Relaxed crystal structures

MgHf3H8 (Pm-3m), relaxed in r2SCAN:
{"group": "Pm-3m", "cell": {"a": 4.683}, "sites": [["Mg", "1a", 0, 0, 0], ["Hf", "3c", 0, 0.5, 0.5], ["H", "8g", 0.251, 0.251, 0.251]]}

MgAl2H8 (P-3m1), relaxed in r2SCAN:
{"group": "P-3m1", "cell": {"a": 5.211, "c": 5.843}, "sites": [["Mg", "1a", 0, 0, 0], ["Al", "2d", "1/3", "2/3", 0.702], ["H", "2d", "1/3", "2/3", 0.4287], ["H", "6i", 0.168, -0.168, 0.8077]]}

Mg2OsH6 (Fm-3m), relaxed in r2SCAN:
{"group": "Fm-3m", "cell": {"a": 6.644}, "sites": [["Os", "4a", 0, 0, 0], ["Mg", "8c", 0.25, 0.25, 0.25], ["H", "24e", 0.2534, 0, 0]]}

SrMgH4 (Cmc21), relaxed in r2SCAN:
{"group": "Cmc2_1", "cell": {"a": 3.958, "b": 13.516, "c": 5.561}, "sites": [["Sr", "4a", 0, 0.1516, 0.957], ["Mg", "4a", 0, 0.4153, 0.0014], ["H", "4a", 0, 0.3, 0.2035], ["H", "4a", 0, 0.3339, 0.725], ["H", "4a", 0, 0.4616, 0.3426], ["H", "4a", 0, 0.0753, 0.5303]]}

MgBeH4 (Cmcm), relaxed in r2SCAN:
{"group": "Cmcm", "cell": {"a": 4.845, "b": 7.069, "c": 6.223}, "sites": [["Mg", "4a", 0, 0, 0], ["Be", "4c", 0, 0.3575, 0.25], ["H", "8f", 0, 0.2584, 0.0557], ["H", "8g", 0.2461, 0.4748, 0.25]]}

MgBeH4 (I41/amd), relaxed in r2SCAN:
{"group": "I4_1/amd", "origin": 2, "cell": {"a": 6.11, "c": 5.27}, "sites": [["Mg", "4a", 0, 0.75, 0.125], ["Be", "4b", 0, 0.25, 0.375], ["H", "16h", 0, 0.0687, 0.2033]]}

MgReH9 (R3), relaxed in r2SCAN:
{"group": "R3", "cell": {"a": 4.961, "c": 14.589}, "sites": [["Re", "3a", 0, 0, 0], ["Mg", "3a", 0, 0, 0.6681], ["H", "9b", 0.2364, 0.3828, 0.0001], ["H", "9b", 0.2663, 0.0942, 0.085], ["H", "9b", 0.2693, 0.0956, -0.0844]]}

MgReH9 (P-6), relaxed in r2SCAN:
{"group": "P-6", "cell": {"a": 4.953, "c": 5.704}, "sites": [["Re", "1a", 0, 0, 0], ["Mg", "1e", "2/3", "1/3", 0], ["H", "3j", 0.2377, 0.383, 0], ["H", "6l", 0.2678, 0.0936, 0.2169]]}

Mg2RuH6 (Fm-3m), relaxed in r2SCAN:
{"group": "Fm-3m", "cell": {"a": 6.607}, "sites": [["Ru", "4a", 0, 0, 0], ["Mg", "8c", 0.25, 0.25, 0.25], ["H", "24e", 0.2524, 0, 0]]}

MgBeH4 (I-4), relaxed in r2SCAN:
{"group": "I-4", "cell": {"a": 4.548, "c": 6.416}, "sites": [["Be", "2a", 0, 0, 0], ["Mg", "2c", 0, 0.5, 0.25], ["H", "8g", 0.1804, 0.1911, 0.119]]}

MgBe3H8 (P-4), relaxed in r2SCAN:
{"group": "P-4", "cell": {"a": 4.158, "c": 6.723}, "sites": [["Mg", "1a", 0, 0, 0], ["Be", "1d", 0.5, 0.5, 0.5], ["Be", "2g", 0, 0.5, 0.286], ["H", "4h", 0.1784, 0.285, 0.1658], ["H", "4h", 0.245, 0.6687, 0.3947]]}

BeH2 (I-42d), relaxed in r2SCAN:
{"group": "I-42d", "cell": {"a": 4.002, "c": 6.056}, "sites": [["Be", "4a", 0, 0, 0], ["H", "8d", 0.1686, 0.25, 0.125]]}
